Relaxed surfaces of Al3Ga2 (R-3m)

Miller indices refer to the conventional cell with roughly a = 2.9 Å, c = 34.8 Å. A slab's termination, or an adsorbate's site, needn't be the most stable one. Unless it was free, the lattice is the bulk crystal's, which may come from another functional.

A (0001) slab (3 Al and 2 Ga atoms), relaxed in r2SCAN with the first atom held:
5
Lattice="2.8628 0 0 -1.4314 2.4793 0 0 0 23.1789" pbc="T T F"
Al 1.431 0.826 11.564
Ga 0 0 6.884
Al 0 1.653 9.25
Ga 0 0 13.918
Al 1.431 0.826 16.292

A (0001) slab (3 Al and 2 Ga atoms), relaxed in r2SCAN with the first atom held:
5
Lattice="2.8628 0 0 -1.4314 2.4793 0 0 0 23.1651" pbc="T T F"
Ga 1.431 0.826 11.564
Al 0 0 6.904
Al 0 1.653 9.238
Al 0 1.653 13.916
Ga 0 0 16.323

A (10-11) slab (18 Al and 12 Ga atoms), relaxed in r2SCAN:
30
Lattice="2.8628 0 0 -1.4314 11.5841 0 0 0 28.2839" pbc="T T F"
Ga 1.426 2.098 6.982
Al 0.003 4.361 7.859
Al 1.414 11.496 8.048
Al 1.437 6.697 8.305
Ga -0.001 9.137 8.553
Ga -0.008 2.243 9.558
Al 1.433 4.641 10.276
Al -0.014 11.577 10.47
Al 0 7.002 10.712
Ga 1.421 9.345 11.195
Ga 1.429 2.479 12.004
Al 0.002 4.937 12.654
Al -0.006 0.25 12.906
Al 1.43 7.282 13.173
Ga -0.01 9.637 13.793
Ga 0.01 2.831 14.491
Al 1.433 5.186 15.111
Al 1.438 0.634 15.378
Al -0.002 7.531 15.63
Ga 1.433 9.989 16.28
Ga 1.442 3.123 17.089
Al 0 5.467 17.572
Al 0.014 0.892 17.814
Al 1.43 7.828 18.008
Ga 0.008 10.226 18.726
Ga 0.001 3.331 19.73
Al 1.426 5.772 19.979
Al 1.448 0.973 20.236
Al -0.003 8.108 20.425
Ga 1.437 10.37 21.302

A (10-14) slab (36 Al and 24 Ga atoms), relaxed in r2SCAN with the first 22 atoms held:
60
Lattice="2.8628 0 0 0 24.0364 0 0 0 28.242" pbc="T T F"
Al 0 1.364 11.737
Al 0 13.382 11.737
Ga 0 4.045 12.689
Ga 0 16.063 12.689
Al 1.431 6.512 12.843
Al 1.431 18.53 12.843
Al 0 8.916 13.015
Al 0 20.934 13.015
Ga 1.431 11.383 13.169
Ga 1.431 23.401 13.169
Al 1.431 2.046 14.121
Al 1.431 14.064 14.121
Ga 1.431 4.727 15.073
Ga 1.431 16.745 15.073
Al 0 7.194 15.227
Al 0 19.212 15.227
Al 1.431 9.598 15.399
Al 1.431 21.616 15.399
Ga 0 0.047 15.552
Ga 0 12.065 15.552
Al 0 2.728 16.505
Al 0 14.746 16.505
Al 0 0.271 7.044
Ga 0 2.887 7.748
Ga 0 14.777 7.878
Al 1.431 5.265 8.172
Ga 1.431 22.056 8.163
Al 0 7.656 8.333
Ga 1.431 10.088 8.332
Al 1.431 17.175 8.259
Al 0 19.582 8.31
Al 1.431 12.702 9.186
Al 1.431 0.746 9.394
Ga 1.431 3.377 10.265
Ga 1.431 15.337 10.335
Al 0 5.888 10.531
Al 0 17.889 10.564
Al 1.431 20.305 10.645
Al 1.431 8.301 10.671
Ga 0 22.73 10.7
Ga 0 10.738 10.781
Ga 0 5.372 17.461
Ga 0 17.416 17.542
Al 1.431 7.809 17.571
Al 1.431 19.841 17.597
Al 0 10.222 17.711
Al 0 22.257 17.678
Ga 1.431 0.773 17.907
Ga 1.431 12.733 17.977
Al 1.431 15.364 18.848
Al 1.431 3.407 19.056
Ga 1.431 6.022 19.91
Al 0 8.454 19.909
Al 0 20.565 19.932
Al 1.431 22.971 19.983
Al 1.431 10.845 20.07
Ga 1.431 18.09 20.079
Ga 0 1.333 20.364
Ga 0 13.223 20.494
Al 0 15.839 21.198

A (10-17) slab (18 Al and 12 Ga atoms), relaxed in r2SCAN:
30
Lattice="2.8628 0 0 -1.4314 12.9219 0 0 0 25.9072" pbc="T T F"
Ga 1.417 5.678 6.933
Al 1.42 8.465 7.33
Al -0.015 3.248 7.353
Ga 1.409 11.271 7.583
Al 1.416 0.847 7.655
Ga -0.01 6.769 9.211
Al 1.419 4.344 9.531
Al -0.01 9.583 9.537
Al -0.012 1.958 9.848
Ga -0.014 12.318 9.994
Ga 1.432 7.918 11.404
Al -0.004 5.448 11.702
Al 1.43 10.673 11.822
Al 1.429 3.041 12.028
Ga -0.013 0.56 12.237
Ga 0.013 9.032 13.67
Al 1.434 6.551 13.88
Al 0.002 11.841 14.085
Al 0.004 4.144 14.205
Ga 1.431 1.674 14.504
Ga 1.446 10.196 15.913
Al 0.012 7.634 16.059
Al 0.01 0.009 16.37
Al 1.444 5.248 16.376
Ga 0.01 2.823 16.696
Al 1.447 8.745 18.252
Ga 0.023 11.243 18.324
Al 1.443 1.127 18.577
Al 0.015 6.344 18.554
Ga 1.446 3.914 18.975
